Relaxed structures: In0.4375Ga0.5625As/In0.4375Al0.5625As0.625P0.375 on In0.375Al0.625As(001)

Each layer is strained to the substrate's lattice, and an alloy is one quasirandom cell.

Bulk In0.4375Al0.5625As0.625P0.375, strained in its (001) plane (9 Al, 10 As, 7 In and 6 P atoms), relaxed in r2SCAN+rVV10:
32
Lattice="8.235 0 0 0 8.235 0 0 0 11.4044" pbc="T T T"
In 4.176 0.052 0.733
In 8.174 0.053 0.712
Al 4.135 4.061 0.785
In 8.223 4.061 0.76
P 2.157 4.01 2.142
P 6.08 4 2.163
As 2.044 0.095 2.255
P 6.19 0.11 2.279
Al 2.044 2.14 3.62
Al 6.195 2.094 3.579
In 2.053 6.091 3.626
In 6.179 6.14 3.579
P 8.211 2.195 4.889
As 4.146 2.079 4.987
P 8.216 6.061 5.082
As 4.133 6.169 5.191
In 8.21 0.055 6.35
Al 4.14 0.055 6.422
Al 8.166 4.078 6.379
Al 4.182 4.071 6.458
As 2.042 4.01 7.696
As 2.149 0.104 7.817
P 6.188 4.101 7.79
As 6.082 0.005 7.91
Al 2.086 2.098 9.213
Al 6.151 2.137 9.177
In 2.09 6.136 9.23
Al 6.147 6.087 9.191
As 8.226 2.076 10.483
As 4.129 2.187 10.601
As 8.124 6.158 10.626
As 4.233 6.051 10.746

A superlattice of the two layers (12 Al, 37 As, 14 Ga, 22 In and 11 P atoms), relaxed in r2SCAN:
96
Lattice="8.235 0 0 0 8.235 0 0 0 34.6874" pbc="T T T"
In 8.217 0.029 0.704
Ga 4.125 0.027 0.844
Ga 4.136 4.091 0.816
In 8.205 4.088 0.756
As 2.142 4.178 2.211
As 2.114 8.176 2.234
As 6.112 0.029 2.298
As 6.081 4.092 2.294
Ga 2.096 6.161 3.64
Ga 6.138 6.167 3.643
In 2.087 2.073 3.743
Ga 6.129 2.071 3.705
As 8.232 6.095 4.977
As 8.111 2.153 5.131
As 4.121 6.179 5.082
As 4.228 2.054 5.236
Ga 4.148 4.161 6.526
Ga 8.188 4.17 6.52
Ga 4.159 8.19 6.533
In 8.198 8.195 6.546
As 2.062 4.124 7.842
As 2.174 0.002 7.934
As 6.155 4.23 7.966
As 6.064 8.133 8.055
In 2.13 2.086 9.489
In 6.122 2.085 9.498
In 2.118 6.156 9.482
Ga 6.12 6.161 9.485
As 8.131 6.186 10.852
As 0.011 2.048 10.988
As 4.227 6.155 11.056
As 4.125 2.072 11.193
Ga 4.16 4.161 12.516
In 8.203 4.166 12.48
Ga 4.163 8.184 12.496
In 8.197 8.184 12.52
As 2.154 4.248 13.908
As 2.176 8.101 13.929
As 6.088 4.131 14.021
As 6.062 8.215 14.056
In 2.123 2.066 15.338
Ga 6.109 2.075 15.388
Ga 2.127 6.162 15.432
Ga 6.117 6.151 15.444
As 8.147 2.058 16.715
As 0.005 6.169 16.73
As 4.202 2.152 16.908
As 4.12 6.077 16.92
In 8.189 0.016 18.311
In 8.225 4.093 18.326
In 4.162 0.015 18.397
Al 4.134 4.088 18.394
P 2.148 4.009 19.74
P 6.091 4.037 19.756
As 2.027 0.097 19.893
P 6.208 0.086 19.891
Al 6.202 2.101 21.157
Al 2.036 2.151 21.233
In 2.049 6.083 21.242
In 6.185 6.141 21.216
P 8.204 2.2 22.493
As 4.154 2.084 22.582
P 8.222 6.06 22.707
As 4.128 6.169 22.808
Al 4.141 0.062 24.028
In 8.211 0.061 23.963
Al 8.165 4.077 23.988
Al 4.183 4.069 24.066
As 2.041 4.007 25.299
As 2.151 0.105 25.428
P 6.19 4.101 25.395
As 6.082 0.005 25.519
Al 2.082 2.102 26.818
Al 6.156 2.141 26.779
In 2.087 6.13 26.839
Al 6.151 6.081 26.799
As 8.225 2.081 28.092
As 4.131 2.203 28.189
As 8.121 6.151 28.247
As 4.235 6.037 28.348
In 4.18 0.058 29.691
In 8.169 0.058 29.727
Al 4.137 4.052 29.805
In 8.222 4.053 29.793
As 2.071 0.099 31.222
P 2.167 4.005 31.173
P 6.071 3.982 31.2
P 6.16 0.127 31.266
Al 2.062 2.109 32.623
Al 6.173 2.071 32.623
In 2.085 6.12 32.617
In 6.155 6.16 32.555
P -0.001 2.086 33.857
P 8.214 6.153 33.996
As 4.117 2.057 34.067
As 4.148 6.179 34.21
